Relaxed structures from a DFT study of interstitial Si at the 90° Shockley partial in Si (Fd-3m)

They can include metastable forms and reference structures, such as a clean host or a free molecule. Learned potentials proposed many of the starting structures, and made any amorphous part.

The defect in the dipole's cell (Si577), relaxed in r2SCAN:
577
Lattice="18.8602 -18.9094 0.0129 21.0645 18.9094 -0.0214 0 0 15.3992" pbc="T T T"
Si 19.652 -16.152 0.02
Si 21.838 -15.349 0.02
Si 21.744 -12.992 0.011
Si 17.296 -12.209 0.008
Si 23.927 -12.162 0.007
Si 17.261 -9.844 0.006
Si 19.486 -9.057 0.005
Si 19.513 -6.697 0.005
Si 8.26 -5.89 0.006
Si 15.067 -5.901 0.001
Si 21.739 -5.907 0.002
Si 34.815 -3.626 0.029
Si 15.162 -3.534 0.001
Si 21.833 -3.548 0.002
Si 3.689 -2.76 0.02
Si 17.434 -2.759 0.002
Si 17.728 -0.408 0.012
Si 24.364 -0.408 0.041
Si 36.735 -0.41 0.002
Si 1.122 0.399 0.043
Si 19.966 0.397 0.003
Si 26.645 0.352 0.033
Si 20.252 2.746 0.007
Si 27.001 2.701 0.035
Si 7.344 2.79 0
Si 13.741 2.895 0.014
Si 29.321 3.435 0.017
Si 22.502 3.541 0.012
Si 15.949 3.608 0.004
Si 29.357 5.828 0.014
Si 16.013 5.944 0.001
Si 22.614 5.9 0.004
Si 31.609 6.635 -0.009
Si 18.224 6.712 -0.001
Si 24.86 6.672 0.011
Si 24.892 9.04 0.002
Si 18.249 9.057 -0.001
Si 13.848 9.832 0.003
Si 20.456 9.849 -0.004
Si 27.129 9.82 0.006
Si 13.828 12.167 0.006
Si 20.426 12.204 -0.006
Si 27.105 12.197 -0.003
Si 16.024 12.947 0.009
Si 22.636 12.992 -0.006
Si 22.547 15.35 -0.005
Si 18.115 16.136 0
Si 3.376 -0.399 0.089
Si 7.635 0.426 0.072
Si 13.341 0.613 0.263
Si 11.132 0.617 1.257
Si 31.389 0.405 1.558
Si 11.718 -3.431 1.804
Si 10.576 2.87 1.758
Si 16.329 -16.145 1.934
Si 18.53 -15.348 1.942
Si 18.424 -12.993 1.935
Si 25.03 -12.955 1.919
Si 13.954 -12.207 1.931
Si 20.629 -12.208 1.933
Si 20.587 -9.856 1.929
Si 13.918 -9.833 1.923
Si 27.19 -9.808 1.897
Si 9.432 -9.053 1.935
Si 22.791 -9.067 1.929
Si 29.408 -9.075 1.911
Si 16.152 -9.046 1.935
Si 16.172 -6.677 1.937
Si 22.802 -6.726 1.927
Si 29.4 -6.749 1.91
Si 9.436 -6.646 1.925
Si 25.011 -5.97 1.913
Si 18.416 -5.904 1.934
Si 31.585 -5.948 1.943
Si 11.686 -5.832 1.865
Si 25.044 -3.64 1.913
Si 31.563 -3.599 1.927
Si 4.841 -3.538 1.949
Si 18.511 -3.543 1.94
Si 27.248 -2.948 1.914
Si 20.758 -2.754 1.933
Si 33.726 -2.789 1.948
Si 14.053 -2.706 1.906
Si 20.993 -0.4 1.945
Si 23.241 0.399 1.93
Si 37.762 0.412 1.929
Si 23.595 2.742 1.938
Si 30.659 2.674 1.862
Si 4.085 2.761 1.936
Si 16.961 2.753 1.932
Si 19.185 3.546 1.933
Si 32.889 3.516 1.905
Si 6.234 3.611 1.904
Si 12.709 3.732 1.917
Si 19.294 5.901 1.925
Si 25.98 5.87 1.936
Si 32.794 5.886 1.91
Si 12.733 6.041 1.922
Si 28.249 6.616 1.947
Si 14.946 6.745 1.924
Si 21.518 6.697 1.926
Si 8.347 6.777 1.856
Si 28.268 9.019 1.931
Si 14.952 9.074 1.925
Si 21.555 9.056 1.922
Si 17.156 9.842 1.925
Si 23.781 9.844 1.923
Si 17.127 12.181 1.927
Si 23.759 12.208 1.922
Si 19.316 12.991 1.92
Si 25.983 13.005 1.921
Si 19.228 15.343 1.919
Si 21.413 16.144 1.919
Si 21.121 18.506 1.933
Si 7.063 -2.709 1.956
Si 27.509 -0.646 1.986
Si 14.521 -0.376 2.007
Si 33.546 -0.425 1.96
Si 4.498 0.416 2.009
Si 16.737 0.398 1.96
Si 25.888 3.497 1.951
Si 6.806 -0.34 2.111
Si 29.719 -0.569 2.748
Si 11.232 -0.344 3.462
Si 9.47 3.689 3.694
Si 26.086 -9.075 3.833
Si 12.78 -9.038 3.843
Si 26.078 -6.75 3.845
Si 12.791 -6.638 3.822
Si 28.298 -6.053 3.848
Si 28.261 -3.749 3.849
Si 30.372 -2.813 3.839
Si 10.66 -2.653 3.752
Si 13.68 2.783 3.823
Si 34.059 2.764 3.85
Si 29.414 3.269 3.849
Si 15.896 3.552 3.85
Si 36.27 3.566 3.849
Si 29.394 5.728 3.845
Si 15.99 5.904 3.844
Si 22.62 5.907 3.849
Si 9.452 6.015 3.759
Si 31.625 6.624 3.841
Si 18.205 6.687 3.848
Si 24.867 6.687 3.847
Si 11.644 6.783 3.841
Si 18.239 9.036 3.845
Si 11.639 9.105 3.841
Si 24.909 9.061 3.844
Si 20.445 9.839 3.845
Si 13.849 9.853 3.842
Si 27.151 9.856 3.841
Si 13.831 12.188 3.842
Si 20.419 12.195 3.844
Si 27.149 12.248 3.84
Si 16.024 12.975 3.843
Si 22.625 12.987 3.844
Si 22.53 15.343 3.844
Si 18.131 16.15 3.845
Si 19.652 -16.147 3.873
Si 21.838 -15.345 3.871
Si 15.097 -12.984 3.861
Si 21.736 -12.995 3.861
Si 17.314 -12.2 3.865
Si 23.928 -12.198 3.855
Si 10.549 -9.88 3.856
Si 23.886 -9.856 3.852
Si 17.272 -9.839 3.859
Si 19.493 -9.059 3.858
Si 19.516 -6.701 3.857
Si 15.052 -5.875 3.862
Si 21.737 -5.913 3.855
Si 8.325 -5.81 3.859
Si 21.828 -3.558 3.857
Si 34.826 -3.588 3.856
Si 15.12 -3.498 3.869
Si 8.314 -3.394 3.853
Si 3.665 -2.765 3.864
Si 24.052 -2.779 3.851
Si 17.411 -2.747 3.868
Si 3.351 -0.403 3.878
Si 17.692 -0.396 3.93
Si 24.262 -0.424 3.854
Si 36.748 -0.394 3.868
Si 26.497 0.313 3.852
Si 1.121 0.405 3.867
Si 13.426 0.424 3.9
Si 19.95 0.398 3.894
Si 34.534 0.434 3.859
Si 27.021 2.638 3.851
Si 20.254 2.747 3.859
Si 7.298 2.895 3.857
Si 22.502 3.545 3.855
Si 7.711 0.605 4.126
Si 29.701 -0.52 4.976
Si 9.912 0.609 5.126
Si 10.448 2.855 5.625
Si 11.707 -3.441 5.738
Si 27.495 -0.639 5.732
Si 12.658 3.591 5.75
Si 28.249 6.615 5.743
Si 8.358 6.752 5.71
Si 16.331 -16.147 5.809
Si 18.532 -15.352 5.805
Si 18.426 -12.995 5.796
Si 25.025 -12.944 5.795
Si 13.952 -12.208 5.785
Si 20.631 -12.209 5.792
Si 20.587 -9.856 5.787
Si 13.917 -9.834 5.77
Si 27.195 -9.824 5.754
Si 9.431 -9.058 5.78
Si 16.152 -9.051 5.782
Si 22.793 -9.068 5.78
Si 29.403 -9.061 5.781
Si 9.433 -6.655 5.781
Si 16.177 -6.685 5.779
Si 22.802 -6.725 5.783
Si 29.396 -6.739 5.789
Si 25.011 -5.963 5.777
Si 18.42 -5.91 5.782
Si 31.58 -5.933 5.758
Si 11.68 -5.839 5.761
Si 4.824 -3.55 5.779
Si 18.52 -3.551 5.782
Si 25.045 -3.633 5.789
Si 31.554 -3.581 5.771
Si 27.254 -2.947 5.789
Si 20.766 -2.757 5.785
Si 33.722 -2.787 5.76
Si 7.033 -2.711 5.77
Si 14.012 -2.7 5.819
Si 21.034 -0.406 5.799
Si 33.539 -0.425 5.751
Si 4.328 0.407 5.833
Si 23.266 0.398 5.791
Si 37.79 0.413 5.799
Si 16.942 2.747 5.78
Si 23.6 2.743 5.77
Si 30.656 2.675 5.841
Si 4.081 2.771 5.787
Si 19.174 3.539 5.778
Si 25.89 3.498 5.752
Si 32.888 3.515 5.792
Si 6.238 3.63 5.801
Si 12.702 5.937 5.753
Si 19.289 5.896 5.772
Si 25.981 5.87 5.759
Si 32.792 5.886 5.774
Si 14.914 6.703 5.762
Si 21.514 6.692 5.77
Si 14.935 9.045 5.757
Si 28.267 9.017 5.751
Si 21.553 9.052 5.768
Si 17.143 9.826 5.762
Si 23.778 9.838 5.766
Si 17.122 12.171 5.758
Si 23.753 12.201 5.765
Si 19.313 12.987 5.767
Si 25.973 12.996 5.761
Si 19.23 15.342 5.77
Si 21.419 16.145 5.774
Si 21.166 18.513 5.793
Si 6.535 -0.375 5.886
Si 14.253 -0.337 5.949
Si 16.57 0.405 5.854
Si 31.389 0.408 6.168
Si 9.818 -0.375 7.309
Si 10.408 -2.685 7.595
Si 9.466 3.678 7.585
Si 9.443 6.002 7.637
Si 19.652 -16.152 7.736
Si 21.837 -15.349 7.728
Si 15.074 -13.007 7.72
Si 21.743 -12.992 7.718
Si 17.295 -12.209 7.72
Si 23.927 -12.161 7.713
Si 10.548 -9.873 7.71
Si 17.261 -9.844 7.714
Si 23.9 -9.82 7.708
Si 12.784 -9.06 7.697
Si 19.486 -9.057 7.712
Si 26.107 -9.038 7.682
Si 12.812 -6.674 7.674
Si 19.513 -6.697 7.713
Si 26.126 -6.699 7.698
Si 8.26 -5.89 7.703
Si 15.067 -5.901 7.706
Si 21.739 -5.907 7.712
Si 28.341 -5.936 7.716
Si 28.395 -3.594 7.726
Si 34.813 -3.626 7.678
Si 8.187 -3.515 7.697
Si 15.163 -3.534 7.705
Si 21.833 -3.548 7.717
Si 3.689 -2.76 7.723
Si 17.434 -2.759 7.709
Si 24.063 -2.758 7.716
Si 17.728 -0.408 7.718
Si 24.359 -0.407 7.691
Si 36.734 -0.41 7.713
Si 34.509 0.345 7.727
Si 19.966 0.397 7.711
Si 26.638 0.355 7.69
Si 20.252 2.746 7.701
Si 26.998 2.702 7.671
Si 34.023 2.69 7.729
Si 7.344 2.79 7.701
Si 13.741 2.895 7.712
Si 29.318 3.436 7.686
Si 22.502 3.541 7.693
Si 36.232 3.538 7.717
Si 15.948 3.608 7.7
Si 29.355 5.828 7.678
Si 16.013 5.943 7.689
Si 22.614 5.9 7.693
Si 31.608 6.635 7.694
Si 11.646 6.748 7.675
Si 18.223 6.712 7.695
Si 24.86 6.672 7.684
Si 24.892 9.04 7.687
Si 11.641 9.072 7.68
Si 18.248 9.057 7.69
Si 13.847 9.836 7.671
Si 20.456 9.849 7.693
Si 27.129 9.82 7.676
Si 13.826 12.173 7.667
Si 20.426 12.204 7.694
Si 27.105 12.197 7.682
Si 16.023 12.949 7.674
Si 22.636 12.992 7.694
Si 22.546 15.35 7.699
Si 18.114 16.136 7.686
Si 30.612 -2.845 7.776
Si 3.375 -0.4 7.803
Si 1.12 0.399 7.775
Si 7.636 0.426 7.774
Si 13.343 0.613 7.963
Si 31.192 -0.605 8.25
Si 11.133 0.616 8.956
Si 11.718 -3.429 9.504
Si 33.284 -0.621 9.504
Si 10.577 2.867 9.457
Si 18.42 -12.999 9.644
Si 25.029 -12.96 9.622
Si 13.892 -12.272 9.64
Si 20.628 -12.202 9.639
Si 13.89 -9.877 9.629
Si 20.597 -9.846 9.634
Si 27.186 -9.819 9.603
Si 16.129 -9.072 9.64
Si 29.398 -9.089 9.62
Si 9.429 -9.047 9.634
Si 22.805 -9.041 9.634
Si 29.396 -6.769 9.63
Si 16.162 -6.694 9.642
Si 22.835 -6.691 9.633
Si 9.435 -6.643 9.625
Si 31.607 -6.068 9.641
Si 18.408 -5.912 9.639
Si 25.051 -5.903 9.624
Si 11.685 -5.829 9.567
Si 25.143 -3.552 9.63
Si 4.839 -3.545 9.648
Si 18.509 -3.548 9.646
Si 33.753 -2.911 9.625
Si 20.758 -2.753 9.641
Si 27.362 -2.776 9.647
Si 14.052 -2.703 9.608
Si 21.019 -0.4 9.642
Si 27.616 -0.428 9.648
Si 23.279 0.399 9.62
Si 23.592 2.748 9.616
Si 4.087 2.757 9.639
Si 16.965 2.759 9.631
Si 32.719 3.363 9.63
Si 19.192 3.548 9.632
Si 25.873 3.516 9.602
Si 6.235 3.607 9.607
Si 12.71 3.73 9.616
Si 32.717 5.782 9.618
Si 19.295 5.904 9.623
Si 25.971 5.885 9.609
Si 12.735 6.037 9.619
Si 14.948 6.742 9.61
Si 21.523 6.693 9.623
Si 28.227 6.661 9.602
Si 8.343 6.768 9.559
Si 28.257 9.046 9.606
Si 14.954 9.069 9.6
Si 21.556 9.053 9.62
Si 17.156 9.842 9.613
Si 23.784 9.836 9.618
Si 17.123 12.181 9.608
Si 23.759 12.202 9.62
Si 19.311 12.991 9.617
Si 25.983 12.996 9.616
Si 19.215 15.342 9.618
Si 21.402 16.141 9.618
Si 16.315 -16.167 9.662
Si 18.518 -15.356 9.656
Si 31.609 -3.77 9.669
Si 7.061 -2.711 9.656
Si 14.525 -0.374 9.709
Si 4.501 0.412 9.717
Si 16.741 0.403 9.665
Si 37.696 0.383 9.679
Si 30.363 2.66 9.655
Si 21.079 18.499 9.651
Si 6.807 -0.343 9.812
Si 29.816 0.355 9.779
Si 11.233 -0.343 11.161
Si 9.471 3.681 11.393
Si 12.771 -9.043 11.543
Si 26.101 -9.043 11.533
Si 26.122 -6.705 11.545
Si 12.789 -6.641 11.522
Si 28.331 -5.954 11.548
Si 10.658 -2.651 11.451
Si 33.923 2.63 11.55
Si 13.684 2.785 11.523
Si 36.165 3.478 11.549
Si 15.899 3.56 11.549
Si 15.99 5.915 11.543
Si 22.624 5.904 11.549
Si 29.324 5.88 11.545
Si 9.452 6.004 11.458
Si 31.594 6.623 11.541
Si 18.207 6.693 11.548
Si 24.872 6.68 11.547
Si 11.643 6.768 11.541
Si 18.234 9.044 11.544
Si 11.641 9.086 11.541
Si 24.909 9.055 11.544
Si 13.865 9.791 11.54
Si 20.445 9.837 11.545
Si 27.149 9.854 11.541
Si 13.859 12.103 11.541
Si 20.413 12.192 11.543
Si 27.147 12.246 11.54
Si 16.032 12.935 11.543
Si 22.622 12.979 11.543
Si 22.521 15.336 11.544
Si 18.123 16.157 11.545
Si 19.659 -16.151 11.572
Si 21.842 -15.342 11.571
Si 15.044 -13.056 11.561
Si 21.743 -12.989 11.561
Si 17.271 -12.237 11.564
Si 23.934 -12.185 11.555
Si 10.545 -9.881 11.556
Si 17.254 -9.868 11.558
Si 23.903 -9.837 11.552
Si 19.481 -9.069 11.557
Si 19.518 -6.707 11.556
Si 15.048 -5.877 11.562
Si 21.744 -5.903 11.555
Si 8.322 -5.809 11.558
Si 28.409 -3.62 11.551
Si 34.849 -3.64 11.556
Si 15.119 -3.498 11.569
Si 21.852 -3.547 11.556
Si 8.312 -3.394 11.552
Si 3.659 -2.775 11.564
Si 30.589 -2.828 11.552
Si 17.408 -2.745 11.567
Si 24.082 -2.746 11.551
Si 30.992 -0.515 11.557
Si 3.343 -0.413 11.577
Si 17.707 -0.394 11.63
Si 24.324 -0.393 11.555
Si 36.541 -0.409 11.57
Si 34.142 0.246 11.562
Si 1.111 0.397 11.566
Si 13.427 0.426 11.599
Si 19.974 0.398 11.594
Si 26.556 0.401 11.554
Si 20.265 2.749 11.559
Si 26.948 2.74 11.551
Si 7.3 2.888 11.557
Si 22.517 3.541 11.555
Si 29.244 3.517 11.55
Si 7.716 0.6 11.826
Si 9.915 0.608 12.827
Si 29.814 0.352 13.337
Si 10.45 2.853 13.326
Si 27.191 -9.837 13.447
Si 31.607 -3.768 13.435
Si 11.707 -3.439 13.436
Si 37.727 0.384 13.449
Si 30.362 2.658 13.447
Si 8.355 6.742 13.406
Si 16.318 -16.169 13.481
Si 18.521 -15.359 13.49
Si 18.423 -13.001 13.485
Si 25.024 -12.949 13.491
Si 13.891 -12.271 13.476
Si 20.63 -12.204 13.485
Si 13.89 -9.877 13.464
Si 20.597 -9.846 13.481
Si 9.428 -9.052 13.48
Si 16.13 -9.077 13.477
Si 29.393 -9.077 13.471
Si 22.806 -9.044 13.474
Si 29.392 -6.76 13.468
Si 9.432 -6.652 13.48
Si 16.167 -6.702 13.474
Si 22.834 -6.692 13.477
Si 31.605 -6.066 13.463
Si 18.412 -5.918 13.476
Si 25.049 -5.898 13.466
Si 11.679 -5.836 13.458
Si 4.823 -3.558 13.479
Si 18.518 -3.556 13.476
Si 25.141 -3.548 13.472
Si 33.75 -2.909 13.485
Si 20.766 -2.756 13.476
Si 27.362 -2.779 13.459
Si 7.031 -2.714 13.469
Si 14.011 -2.697 13.517
Si 21.061 -0.405 13.502
Si 27.611 -0.429 13.465
Si 4.331 0.403 13.524
Si 16.573 0.41 13.549
Si 23.307 0.398 13.503
Si 23.599 2.748 13.492
Si 4.085 2.767 13.483
Si 16.946 2.753 13.48
Si 32.718 3.364 13.467
Si 19.181 3.541 13.478
Si 25.877 3.516 13.502
Si 6.239 3.626 13.498
Si 12.66 3.588 13.45
Si 32.716 5.783 13.466
Si 12.704 5.933 13.454
Si 19.291 5.899 13.473
Si 25.972 5.885 13.486
Si 14.917 6.699 13.473
Si 21.519 6.689 13.473
Si 28.227 6.661 13.488
Si 14.939 9.038 13.478
Si 21.553 9.049 13.469
Si 28.256 9.045 13.476
Si 17.144 9.825 13.474
Si 23.78 9.83 13.47
Si 17.12 12.17 13.476
Si 23.752 12.195 13.466
Si 19.31 12.986 13.47
Si 25.974 12.987 13.465
Si 19.218 15.341 13.469
Si 21.409 16.141 13.474
Si 21.126 18.506 13.475
Si 33.276 -0.62 13.612
Si 6.537 -0.378 13.582
Si 14.255 -0.334 13.647
Si 31.188 -0.605 14.872
Si 9.818 -0.376 15.009
Si 30.611 -2.849 15.331
Si 10.408 -2.685 15.294
Si 9.466 3.678 15.284
Si 9.443 6.002 15.334
Si 15.075 -13.006 15.4
Si 10.549 -9.872 15.403
Si 23.9 -9.821 15.401
Si 12.785 -9.06 15.389
Si 26.107 -9.039 15.371
Si 12.812 -6.674 15.367
Si 26.126 -6.7 15.383
Si 28.341 -5.938 15.386
Si 28.394 -3.596 15.381
Si 8.187 -3.515 15.397
Si 24.062 -2.758 15.392
Si 34.511 0.346 15.379
Si 34.024 2.69 15.368
Si 36.233 3.538 15.377
Si 11.646 6.747 15.373
Si 11.641 9.072 15.374
